Relaxed point defects in Cd3S2Te (Cc)

Each is one defect in a periodic cell, named by the atoms that it adds and removes. Nearby atoms may have rearranged, and its site needn't be the most stable one. Unless it was free, the lattice is the bulk crystal's, which may come from another functional.

Cd in place of one S atom (Cd25S15Te8, charge -1, atomic moments summing to 0.4 μB), relaxed in r2SCAN+rVV10:
48
Lattice="6.1638 6.4419 -6.9914 6.1638 -6.4419 -6.9914 -8.6812 6.4419 -6.9953" pbc="T T T"
Cd 2.403 5.164 -17.611
S 1.109 3.136 -16.955
S 4.76 5.304 -16.667
Te 1.161 7.537 -16.725
Cd 1.59 2.894 -14.471
Cd 8.548 3.116 -14.196
Cd 4.979 1.256 -14.071
Cd 4.74 5.464 -14.135
Cd 1.157 7.563 -13.876
S 7.388 1.059 -13.276
Cd -2.536 1.319 -13.294
Te 0.011 5.08 -13.349
S 0.005 9.744 -13.318
Cd 0.209 1.023 -13.2
S 3.8 3.318 -13.225
S 3.609 7.488 -13.105
Cd -3.945 7.49 -10.882
Cd -1.049 1.135 -10.781
Cd 0.012 9.912 -10.77
Cd 7.212 1.051 -10.721
Cd 3.645 3.303 -10.664
Cd -3.781 3.433 -10.715
Cd -0.027 5.144 -10.56
Cd 3.578 7.51 -10.527
Cd 3.588 -1.119 -10.436
Te 1.98 1.148 -9.984
S -5.066 5.418 -9.914
Te -1.307 7.572 -9.881
S 2.36 -3.249 -9.757
S 6.068 -1.039 -9.797
S 6.068 3.135 -9.802
S 2.388 5.361 -9.773
S -1.477 3.31 -9.566
Cd -4.91 5.323 -7.397
Cd 6.062 -1.084 -7.243
Cd 2.516 1.278 -7.218
Cd 6.338 3.024 -7.245
Cd 2.191 5.339 -7.224
Cd -1.19 2.953 -7.056
S 4.928 1.061 -6.435
Te 4.852 5.247 -6.39
S 4.734 -3.029 -6.27
Te 1.198 -0.99 -6.219
S 1.204 3.216 -6.236
Te -2.368 5.314 -6.224
Cd 1.163 3.33 -3.672
Cd 1.109 -1.142 -3.419
Te -0.023 1.181 -2.348

Cd in place of one Te atom (Cd25S16Te7, charge +4), relaxed in r2SCAN+rVV10:
48
Lattice="6.1638 6.4419 -6.9914 6.1638 -6.4419 -6.9914 -8.6812 6.4419 -6.9953" pbc="T T T"
Cd 6.263 3.414 -17.621
Cd 2.652 5.062 -17.556
Te 1.173 7.551 -16.769
S 4.949 5.372 -16.721
S 1.055 3.176 -16.625
Cd -0.16 5.284 -16.013
Cd 1.559 2.585 -14.184
Cd 4.781 5.399 -14.213
Cd 8.619 3.023 -14.13
Cd 1.515 8.258 -14.096
Cd 4.953 1.297 -14.028
Cd -2.515 1.278 -13.93
S 7.34 1.033 -13.271
S -0.116 1.112 -13.182
S 3.672 3.345 -13.222
S 3.645 7.444 -13.21
S -0.149 9.783 -13.174
Cd 7.079 1.196 -10.8
Cd 3.706 3.392 -10.665
Cd -3.633 3.651 -10.679
Cd -3.994 7.371 -10.706
Cd 3.414 7.465 -10.674
Cd 3.521 -1.3 -10.595
Cd -0.157 1.04 -10.641
Cd -0.085 5.172 -9.994
S 2.358 5.345 -9.779
Te -1.355 7.588 -9.85
S 2.42 -3.333 -9.686
S 6.125 -1.076 -9.72
Te 2.464 1.1 -9.746
S -1.374 3.085 -9.744
S 6.056 3.158 -9.711
S -5.092 5.385 -9.653
Cd 5.265 -1.011 -7.325
Cd -1.225 2.976 -7.156
Cd 6.212 3.074 -7.199
Cd 2.302 5.41 -7.221
Cd -5.204 5.433 -7.091
Cd 2.431 1.293 -6.982
Te 1.217 -1.1 -6.252
S 1.144 3.339 -6.323
Te -2.504 5.338 -6.335
Te 4.888 5.331 -6.263
S 4.857 -3.152 -6.172
S 4.867 1.149 -6.213
Cd 1.011 3.12 -3.868
Cd 1.211 -1.298 -3.504
Te -0.142 0.999 -2.68

Cd in place of one Te atom (Cd25S16Te7, charge -2), relaxed in r2SCAN+rVV10:
48
Lattice="6.1638 6.4419 -6.9914 6.1638 -6.4419 -6.9914 -8.6812 6.4419 -6.9953" pbc="T T T"
Cd 2.314 5.209 -17.42
S 4.785 5.386 -16.724
S 1.098 3.171 -16.531
Te 1.102 7.543 -16.427
Cd 4.957 1.196 -14.204
Cd 8.615 3.001 -14.25
Cd 4.655 5.407 -14.167
Cd -0.301 5.482 -14.08
Cd 1.106 3.168 -13.553
S 7.34 1.032 -13.283
S 3.725 3.212 -13.295
S -0.148 0.964 -13.236
Cd 1.171 7.595 -13.203
S -0.138 9.813 -13.223
Cd 0.57 5.193 -11.443
Cd 3.552 7.504 -10.784
Cd 7.498 -2.989 -10.668
Cd 3.516 -1.301 -10.665
Cd 7.266 0.981 -10.704
Cd -0.358 1.079 -10.694
Cd 3.828 3.347 -10.737
Cd -0.169 9.799 -10.658
Cd -3.688 3.3 -10.626
Cd -3.95 7.591 -10.624
S 5.935 -1.084 -10.017
S -1.202 3.366 -10.012
Te -1.22 7.291 -9.984
S -5.021 5.364 -9.85
S 2.299 -3.351 -9.821
Te 2.348 1.12 -9.829
S 2.563 5.355 -9.793
S 6.156 3.089 -9.728
Cd -1.166 3.15 -7.465
Cd 5.788 -1.045 -7.355
Cd -5.26 5.379 -7.323
Cd 2.283 5.38 -7.258
Cd 6.204 2.958 -7.144
Cd 6.142 -5.128 -6.981
Cd 2.395 1.315 -7.032
S -2.382 1.196 -6.354
Te -2.609 5.33 -6.435
Te 1.169 -1.124 -6.32
S 1.123 3.347 -6.275
S 4.758 -3.161 -6.226
S 4.762 1.081 -6.225
Te 4.894 5.318 -6.24
Cd 1.231 -1.29 -3.531
Te -0.001 1.133 -2.784

Cd in place of one Te atom (Cd25S16Te7, charge -4), relaxed in r2SCAN+rVV10:
48
Lattice="6.1638 6.4419 -6.9914 6.1638 -6.4419 -6.9914 -8.6812 6.4419 -6.9953" pbc="T T T"
Cd 2.366 5.321 -17.578
S 1.064 3.256 -16.92
S 4.833 5.377 -16.788
Te 1.182 7.641 -16.537
Cd -0.584 4.846 -15.163
Cd 8.627 2.996 -14.286
Cd 4.666 5.439 -14.206
Cd -2.375 9.443 -14.117
Cd -2.368 1.495 -14.04
Cd 4.864 1.231 -13.922
Cd 0.727 6.781 -13.4
S 7.341 1.041 -13.3
S 0.018 1.222 -13.287
S 3.518 7.502 -13.344
S 0.013 9.477 -13.303
S 3.734 3.326 -13.16
Cd 1.077 3.746 -13.208
Cd -2.204 5.476 -12.999
Cd -0.1 5.188 -11.093
Cd -0.296 1.076 -10.766
Cd -3.695 3.386 -10.763
Cd 3.439 7.447 -10.819
Cd -0.081 9.813 -10.791
Cd 7.35 1.074 -10.748
Cd 3.78 3.473 -10.623
Cd -3.954 7.571 -10.645
Cd 3.735 -1.312 -10.547
S 6.196 -1.084 -10.069
Te 2.427 1.088 -9.873
S 2.346 -3.312 -9.847
S -1.313 3.167 -9.774
S 2.365 5.396 -9.78
S 6.16 3.133 -9.727
S -5.006 5.396 -9.735
Te -1.293 7.535 -9.689
Cd -1.324 2.988 -7.269
Cd 2.355 5.428 -7.265
Cd 2.5 1.237 -7.096
Cd -5.407 5.351 -7.124
S 1.139 3.303 -6.542
Te 5.028 5.439 -6.391
S 4.752 -3.126 -6.335
Te 1.182 -1.118 -6.318
Te -2.641 5.29 -6.338
S 4.827 1.16 -6.224
Cd 1.297 3.363 -4.045
Cd 1.276 -1.248 -3.506
Te -0.049 1.166 -2.871

Cd in place of one Te atom (Cd25S16Te7, charge +3, atomic moments summing to 0.5 μB), relaxed in r2SCAN+rVV10:
48
Lattice="6.1638 6.4419 -6.9914 6.1638 -6.4419 -6.9914 -8.6812 6.4419 -6.9953" pbc="T T T"
Cd 6.257 3.425 -17.643
Cd 2.565 5.092 -17.572
Te 1.098 7.453 -16.762
S 1.041 3.21 -16.696
S 4.897 5.361 -16.748
Cd -0.184 5.257 -15.281
Cd 1.403 2.77 -14.185
Cd 8.634 3.054 -14.162
Cd 4.752 5.39 -14.227
Cd 4.913 1.294 -14.065
Cd 1.453 8.191 -14.102
S 7.32 1.067 -13.306
S 3.615 3.338 -13.256
S -0.121 1.105 -13.204
S 3.624 7.451 -13.232
S -0.153 9.8 -13.206
Cd 7.092 1.122 -10.809
Cd -0.179 1.02 -10.658
Cd 3.707 3.382 -10.689
Cd -4.026 7.435 -10.679
Cd 3.446 7.485 -10.679
Cd -3.714 3.494 -10.636
Cd 3.66 -1.284 -10.534
Cd -0.075 5.157 -10.059
Te -1.347 7.577 -9.889
Te 2.447 1.092 -9.771
S -1.376 3.08 -9.759
S 6.067 3.138 -9.752
S 2.371 5.355 -9.804
S 2.424 -3.305 -9.721
S 6.183 -1.08 -9.736
S -5.074 5.37 -9.684
Cd 5.554 -1.047 -7.24
Cd -1.225 2.983 -7.171
Cd 6.194 3.058 -7.225
Cd 2.27 5.416 -7.229
Cd -5.175 5.445 -7.13
Cd 6.163 -5.169 -6.991
Cd 2.462 1.263 -7.003
Te 1.189 -1.102 -6.253
S 1.157 3.313 -6.342
Te -2.5 5.331 -6.306
Te 4.881 5.331 -6.307
S 4.858 -3.169 -6.17
S 4.895 1.109 -6.219
Cd 1.144 3.266 -3.844
Cd 1.207 -1.282 -3.491
Te -0.092 1.075 -2.752

Cd in place of one Te atom (Cd25S16Te7, charge -1, atomic moments summing to 0.5 μB), relaxed in r2SCAN+rVV10:
48
Lattice="6.1638 6.4419 -6.9914 6.1638 -6.4419 -6.9914 -8.6812 6.4419 -6.9953" pbc="T T T"
Cd 6.03 3.471 -17.626
Cd 2.353 5.199 -17.445
S 1.133 3.057 -16.831
S 4.793 5.493 -16.738
Te 1.059 7.452 -16.353
Cd 1.102 2.998 -14.189
Cd 8.608 2.998 -14.212
Cd 4.634 5.434 -14.185
Cd -2.529 1.244 -13.97
Cd 4.901 1.271 -13.969
Cd -0.147 5.365 -13.917
S -0.119 0.986 -13.254
S 3.566 3.306 -13.29
Cd 1.233 7.684 -13.295
S 7.326 1.036 -13.22
S -0.158 9.817 -13.198
Cd 0.422 5.815 -11.21
Cd -3.96 7.406 -10.79
Cd 3.591 7.526 -10.756
Cd -0.304 1.184 -10.707
Cd 3.73 3.371 -10.735
Cd 3.58 -1.328 -10.601
Cd 7.224 0.985 -10.649
Cd -3.685 3.24 -10.552
S -1.195 3.456 -10.059
S 6.005 -1.139 -9.916
S 2.309 -3.355 -9.786
Te 2.372 1.089 -9.832
S -5.037 5.29 -9.814
S 2.505 5.396 -9.796
Te -1.339 7.531 -9.773
S 6.086 3.089 -9.742
Cd -1.147 3.164 -7.525
Cd 5.886 -1.252 -7.302
Cd -5.211 5.372 -7.277
Cd 2.239 5.397 -7.254
Cd 6.185 2.958 -7.162
Cd 2.45 1.25 -7.044
Te -2.565 5.303 -6.38
Te 1.143 -1.135 -6.309
S 4.861 0.948 -6.339
S -2.366 1.232 -6.333
S 1.144 3.297 -6.349
Te 4.861 5.294 -6.258
S 4.756 -3.26 -6.157
Cd 1.292 3.399 -3.785
Cd 1.215 -1.327 -3.525
Te 0.021 1.11 -2.77

Cd in place of one Te atom (Cd25S16Te7, charge -3, atomic moments summing to 0.5 μB), relaxed in r2SCAN+rVV10:
48
Lattice="6.1638 6.4419 -6.9914 6.1638 -6.4419 -6.9914 -8.6812 6.4419 -6.9953" pbc="T T T"
Cd 2.4 5.313 -17.592
S 1.046 3.247 -17.026
S 4.828 5.359 -16.745
Te 1.13 7.553 -16.463
Cd -0.48 4.649 -15.249
Cd 4.626 5.439 -14.171
Cd 4.919 1.264 -13.962
Cd -2.397 1.516 -14.015
Cd 0.55 6.886 -13.391
S -0.032 1.091 -13.252
S 7.396 1.127 -13.305
Cd -2.136 5.653 -13.286
S 3.412 7.484 -13.339
S -0.032 9.572 -13.257
S 3.69 3.303 -13.183
Cd 1.024 3.563 -13.175
Cd 0.066 5.171 -11.103
Cd 7.322 1.065 -10.753
Cd 3.461 7.481 -10.808
Cd -0.3 1.05 -10.721
Cd -3.75 3.315 -10.651
Cd -0.06 9.803 -10.724
Cd 3.785 3.455 -10.64
Cd -3.938 7.536 -10.604
Cd 3.746 -1.318 -10.548
S 6.211 -1.109 -10.062
Te 2.431 1.079 -9.879
S 2.37 -3.302 -9.788
S -1.318 3.202 -9.841
S 2.418 5.407 -9.775
S 6.155 3.128 -9.718
S -5.026 5.377 -9.732
Te -1.264 7.465 -9.731
Cd -1.402 2.951 -7.321
Cd 2.282 5.442 -7.257
Cd 2.587 -3.346 -7.227
Cd 2.503 1.222 -7.102
Cd 6.271 3.078 -7.115
Cd -5.29 5.333 -7.144
S 1.088 3.276 -6.621
Te 4.967 5.49 -6.395
Te 1.152 -1.1 -6.294
Te -2.572 5.306 -6.339
S 4.894 -2.98 -6.222
S 4.831 1.197 -6.19
Cd 1.249 3.349 -4.138
Cd 1.239 -1.235 -3.485
Te -0.042 1.195 -2.844

One interstitial Cd atom (Cd49S32Te16, charge +2), relaxed in r2SCAN+rVV10:
97
Lattice="-4.9051 0 13.9848 14.845 0 0.0039 7.4225 12.8837 0.002" pbc="T T T"
Cd 7.434 1.294 0.009
Cd 14.85 1.263 0.006
Cd 18.566 7.721 0.343
S 2.418 1.054 0.728
S 9.837 1.063 0.749
S 13.535 3.289 0.745
Te 9.853 5.323 0.704
Te 17.263 5.29 0.71
S 13.554 7.492 0.719
S 9.828 9.748 0.725
Te 13.561 11.785 0.685
Te 20.984 11.761 0.727
S 6.109 3.306 0.759
S 6.17 7.49 0.771
S 17.229 9.778 0.773
Cd 2.275 1.027 3.258
Cd 9.694 1.028 3.285
Cd 6.232 3.387 3.308
Cd 13.652 3.35 3.287
Cd 6.046 7.469 3.328
Cd 13.402 7.459 3.251
Cd 9.909 9.864 3.26
Cd 17.383 9.866 3.335
Cd 13.629 11.637 3.446
Cd 2.521 5.123 3.484
Cd 9.898 5.114 3.469
Cd 6.201 11.58 3.496
Te 16.055 7.532 4.142
S 12.308 9.579 4.13
Te 4.9 1.107 4.211
Te 12.328 1.079 4.214
S 1.178 3.118 4.235
S 8.592 3.103 4.247
S 12.331 5.346 4.175
S 4.923 5.368 4.227
Te 8.686 7.54 4.221
S 4.9 9.544 4.244
S 8.615 11.818 4.227
S 16.024 11.804 4.242
Cd 12.292 9.673 6.615
Cd 1.426 2.808 6.726
Cd 12.158 5.245 6.669
Cd 8.715 2.996 6.786
Cd 4.808 5.379 6.757
Cd 5.048 9.47 6.788
Cd 8.453 11.824 6.753
Cd 15.928 11.883 6.763
Cd 16.293 7.747 6.86
Cd 12.376 1.227 6.982
Cd 4.997 1.301 6.973
Cd 8.613 7.702 6.981
S -0.052 1.04 7.727
S 7.387 1.042 7.741
S 3.675 3.324 7.745
Te 7.428 5.291 7.727
Te 14.891 5.255 7.661
S 3.758 7.488 7.745
S 11.157 7.488 7.71
Te 18.53 11.72 7.727
S 11.075 3.26 7.751
S 14.773 9.703 7.77
S 7.394 9.752 7.755
Te 11.07 11.84 7.75
Cd 13.587 7.559 8.604
Cd -0.179 1.017 10.275
Cd 7.24 1.048 10.285
Cd 11.192 3.348 10.304
Cd 3.778 3.389 10.309
Cd 3.564 7.461 10.288
Cd 7.469 9.848 10.311
Cd 10.81 7.455 10.367
Cd 0.075 5.062 10.532
Cd 7.433 5.125 10.505
Cd 14.957 9.912 10.458
Cd 3.753 11.586 10.502
Cd 11.15 11.613 10.531
Te 2.444 1.117 11.218
Te 9.869 1.074 11.215
S -1.293 3.093 11.241
S 9.859 5.308 11.236
S 2.462 5.37 11.233
Te 6.192 7.536 11.208
S 6.16 11.811 11.226
S 6.129 3.108 11.251
S 2.462 9.538 11.254
S 9.839 9.583 11.254
S 13.564 11.832 11.25
Te 13.553 7.507 11.388
Cd -1.14 3 13.802
Cd 6.263 3.021 13.808
Cd 2.311 5.371 13.784
Cd 9.709 5.375 13.786
Cd 2.556 9.476 13.817
Cd 9.958 9.475 13.82
Cd 6.014 11.836 13.769
Cd 13.446 11.858 13.805
Cd 6.23 7.714 13.984

One Cd vacancy (Cd47S32Te16, charge -2), relaxed in r2SCAN+rVV10:
95
Lattice="-4.9051 0 13.9848 14.845 0 0.0039 7.4225 12.8837 0.002" pbc="T T T"
S 2.244 1.06 0.585
Te 21.166 12.071 0.607
S 9.854 1.051 0.714
S 13.626 3.172 0.669
S 6.095 3.305 0.719
Te 9.853 5.305 0.683
Te 17.257 5.309 0.67
S 6.133 7.526 0.715
S 13.554 7.497 0.709
S 9.809 9.754 0.715
S 17.266 9.773 0.722
Te 13.538 11.769 0.695
Cd 2.205 1.053 3.066
Cd 13.625 3.395 3.144
Cd 9.712 1.046 3.256
Cd 6.201 3.376 3.277
Cd 5.962 7.49 3.257
Cd 13.382 7.474 3.252
Cd 17.354 9.85 3.278
Cd 9.917 9.875 3.259
Cd 6.189 11.585 3.302
Cd 2.465 5.135 3.435
Cd 9.903 5.159 3.46
Cd 13.597 11.625 3.472
Te 4.836 1.109 4.184
Te 12.344 1.101 4.183
S 1.147 3.114 4.195
S 8.578 3.128 4.226
S 4.887 5.371 4.209
S 12.318 5.36 4.218
Te 16.031 7.549 4.19
Te 8.612 7.558 4.191
S 4.879 9.586 4.223
S 12.291 9.572 4.221
S 8.595 11.84 4.186
S 16.021 11.822 4.219
Cd 1.286 3.024 6.734
Cd 8.455 11.85 6.714
Cd 8.711 3.027 6.788
Cd 4.746 5.398 6.76
Cd 12.162 5.369 6.766
Cd 4.984 9.518 6.786
Cd 12.412 9.481 6.783
Cd 15.896 11.848 6.772
Cd 4.982 1.279 6.976
Cd 12.379 1.276 6.961
Cd 8.672 7.72 6.976
Cd 16.096 7.725 6.975
S -0.038 1.066 7.709
S 7.391 1.065 7.741
S 3.646 3.31 7.724
Te 7.384 5.324 7.709
Te 14.814 5.321 7.691
S 3.675 7.517 7.711
S 11.095 7.499 7.711
S 7.368 9.762 7.718
S 14.782 9.757 7.73
Te 11.087 11.771 7.707
S 11.063 3.299 7.76
Te 18.509 11.786 7.771
Cd -0.204 1.042 10.268
Cd 7.438 1.053 10.324
Cd 3.796 3.404 10.297
Cd 3.52 7.528 10.278
Cd 10.944 7.46 10.274
Cd 7.471 9.869 10.289
Cd 14.92 9.878 10.308
Cd 11.098 3.24 10.351
Cd 0.022 5.143 10.478
Cd 7.465 5.134 10.511
Cd 11.203 11.606 10.502
Cd 3.635 11.793 10.577
Te 2.447 1.111 11.192
S -1.293 3.133 11.216
S 6.144 3.108 11.231
S 2.45 5.388 11.199
S 9.883 5.364 11.215
Te 6.175 7.548 11.191
Te 13.597 7.563 11.186
S 2.437 9.606 11.231
S 9.855 9.571 11.216
S 6.139 11.817 11.205
S 13.604 11.846 11.225
Te 9.851 1.154 11.647
Cd -1.217 2.926 13.8
Cd 6.381 3.008 13.821
Cd 9.656 5.293 13.788
Cd 2.294 5.402 13.759
Cd 9.984 9.477 13.788
Cd 2.441 9.623 13.835
Cd 13.623 11.832 13.818
Cd 5.958 11.917 13.782
Cd 2.539 1.273 13.983
Cd 6.216 7.727 13.983
Cd 13.642 7.707 13.984
